Relaxed structures from a DFT study of these cases:
- bis(cyclopentadienyl)ruthenium adsorbed on a full inhibitor layer of trimethoxy(propyl)silane (bound by Si(nPr)(OMe)3 → SiC6H15O3* + ½ H2; 1.9 per nm²) on bare Ru(0001)
- the reaction RuCp2 → C10H9Ru* + H* (by C-H scission; RuCp2 = bis(cyclopentadienyl)ruthenium) at a full inhibitor layer of trimethoxy(propyl)silane (bound by Si(nPr)(OMe)3 → SiC6H15O3* + ½ H2; 1.9 per nm²) on bare Ru(0001)
- the reaction [C6H15O3Si]* + RuCp2 → C5H5* + [C6H15O3Si]Ru(C5H5)* (RuCp2 = bis(cyclopentadienyl)ruthenium) at a full inhibitor layer of trimethoxy(propyl)silane (bound by Si(nPr)(OMe)3 → SiC6H15O3* + ½ H2; 1.9 per nm²) on bare Ru(0001)
- bis(cyclopentadienyl)ruthenium adsorbed on a full inhibitor layer of trimethoxy(propyl)silane (bound by Si(nPr)(OMe)3 → SiC6H15O3* + ½ H2; 1.9 per nm²), less one molecule per cell, on bare Ru(0001)
- the reaction RuCp2 → C10H9Ru* + H* (by C-H scission; RuCp2 = bis(cyclopentadienyl)ruthenium) at a full inhibitor layer of trimethoxy(propyl)silane (bound by Si(nPr)(OMe)3 → SiC6H15O3* + ½ H2; 1.9 per nm²), less one molecule per cell, on bare Ru(0001)

They can include metastable forms and reference structures, such as a clean host or a free molecule. Learned potentials proposed many of the starting structures, and made any amorphous part.

A slab (C22H40O6Ru101Si2), relaxed in r2SCAN+rVV10 with the first 50 atoms held:
171
Lattice="13.485 0 0 -6.7425 11.6784 0 0 0 25" pbc="T T F"
Ru 0 1.557 6
Ru 2.697 1.557 6
Ru 5.394 1.557 6
Ru 8.091 1.557 6
Ru 10.788 1.557 6
Ru -1.349 3.893 6
Ru 1.348 3.893 6
Ru 4.045 3.893 6
Ru 6.742 3.893 6
Ru 9.439 3.893 6
Ru -2.697 6.229 6
Ru 0 6.229 6
Ru 2.697 6.229 6
Ru 5.394 6.229 6
Ru 8.091 6.229 6
Ru -4.046 8.564 6
Ru -1.349 8.564 6
Ru 1.348 8.564 6
Ru 4.045 8.564 6
Ru 6.742 8.564 6
Ru -5.394 10.9 6
Ru -2.697 10.9 6
Ru 0 10.9 6
Ru 2.697 10.9 6
Ru 5.394 10.9 6
Ru 1.348 0.779 8.126
Ru 4.045 0.779 8.126
Ru 6.742 0.779 8.126
Ru 9.439 0.779 8.126
Ru 12.136 0.779 8.126
Ru 0 3.114 8.126
Ru 2.697 3.114 8.126
Ru 5.394 3.114 8.126
Ru 8.091 3.114 8.126
Ru 10.788 3.114 8.126
Ru -1.349 5.45 8.126
Ru 1.348 5.45 8.126
Ru 4.045 5.45 8.126
Ru 6.742 5.45 8.126
Ru 9.439 5.45 8.126
Ru -2.697 7.786 8.126
Ru 0 7.786 8.126
Ru 2.697 7.786 8.126
Ru 5.394 7.786 8.126
Ru 8.091 7.786 8.126
Ru -4.046 10.121 8.126
Ru -1.349 10.121 8.126
Ru 1.348 10.121 8.126
Ru 4.045 10.121 8.126
Ru 6.742 10.121 8.126
Ru -0.002 1.553 10.237
Ru 2.704 1.559 10.243
Ru 4.038 3.894 10.244
Ru 6.747 3.894 10.248
Ru -2.685 6.235 10.243
Ru 0.003 6.232 10.236
Ru 5.386 6.22 10.24
Ru -4.045 8.567 10.238
Ru 4.031 8.564 10.228
Ru -5.396 10.893 10.226
Ru 5.393 10.897 10.233
Ru 5.406 1.546 10.255
Ru 8.09 1.551 10.262
Ru 10.792 1.564 10.26
Ru -1.338 3.9 10.251
Ru 1.347 3.895 10.261
Ru 9.437 3.878 10.256
Ru 2.697 6.224 10.262
Ru 8.09 6.255 10.282
Ru -1.347 8.556 10.254
Ru 1.338 8.566 10.253
Ru 6.748 8.557 10.25
Ru -2.695 10.899 10.251
Ru 0.012 10.911 10.268
Ru 2.687 10.907 10.269
Ru 1.379 0.748 12.269
Ru 4.01 0.799 12.285
Ru 9.504 0.781 12.338
Ru 12.16 0.751 12.267
Ru 0.049 3.049 12.326
Ru 2.727 3.1 12.275
Ru 5.364 3.13 12.288
Ru 8.075 3.136 12.292
Ru 10.834 3.131 12.304
Ru -1.389 5.429 12.349
Ru 4.044 5.429 12.313
Ru 6.743 5.408 12.282
Ru 9.429 5.433 12.293
Ru 1.34 5.456 12.341
Ru -2.685 7.785 12.305
Ru -0.014 7.756 12.278
Ru 2.689 7.782 12.294
Ru -1.377 10.105 12.325
Ru 1.38 10.095 12.338
Ru 4.059 10.129 12.264
Ru 6.754 10.139 12.331
Ru -4.044 10.166 12.326
Ru 6.748 0.843 12.38
Ru 5.347 7.767 12.378
Ru 8.117 7.754 12.465
H 4.036 6.985 13.404
C 6.491 8.274 13.939
H -0.722 10.35 14.14
H 11.207 3.464 14.244
C -2.016 4.582 14.257
H 9.387 5.303 14.262
C 6.749 9.641 14.417
H 7.63 3.163 14.521
O 9.611 0.836 14.641
C 6.82 1.112 14.55
O 0.114 2.908 14.617
H 5.06 3.312 14.559
C 7.427 7.378 14.568
Ru -3.586 9 14.56
O 1.471 10.199 14.61
O 0.873 5.509 14.701
H 7.249 6.308 14.678
H 11.636 1.122 14.798
C -1.504 9.85 14.752
H 5.911 10.209 14.821
H 5.871 0.703 14.902
H 1.017 1.1 14.939
H 2.132 2.479 14.923
C 10.297 5.28 14.931
H -0.697 7.757 14.896
H 1.56 8.204 15.025
Si 8.203 0.104 15.131
Si -0.364 4.444 15.059
H -2.971 6.334 15.1
H 2.732 6.264 15.102
H 3.122 9.037 15.113
C 7.003 2.513 15.172
C 1.141 2.143 15.251
C -1.357 8.522 15.285
C 2.057 9.118 15.35
C 7.933 9.533 15.311
C 10.83 0.641 15.364
C 5.691 3.217 15.461
C 8.224 8.13 15.529
H 4.311 11.255 15.472
H -2.747 11.587 15.471
C 2.01 5.611 15.588
C -2.464 10.549 15.567
H 2.475 4.634 15.734
H 5.841 4.229 15.847
H 7.574 2.465 16.113
H 9.667 3.533 16.055
H -5.438 10.273 16.096
H 5.103 2.646 16.187
C 9.782 4.61 16.202
H 1.05 2.224 16.338
H 10.733 1.092 16.354
C -2.204 8.397 16.397
H 1.914 9.278 16.419
H 8.807 5.014 16.491
H 1.688 6.017 16.547
H 8.535 7.695 16.475
C -2.893 9.633 16.572
O -0.331 4.534 16.704
O 8.387 0.026 16.769
H 10.474 4.774 17.029
H -2.337 7.507 16.995
H -1.37 2.769 17.127
H -3.619 9.838 17.344
H 0.036 10.478 17.31
H 6.531 0.538 17.56
C -0.803 3.565 17.619
C 0.53 11.412 17.602
H 0.044 3.119 18.148
H -1.45 4.043 18.357
H 0.89 11.315 18.627
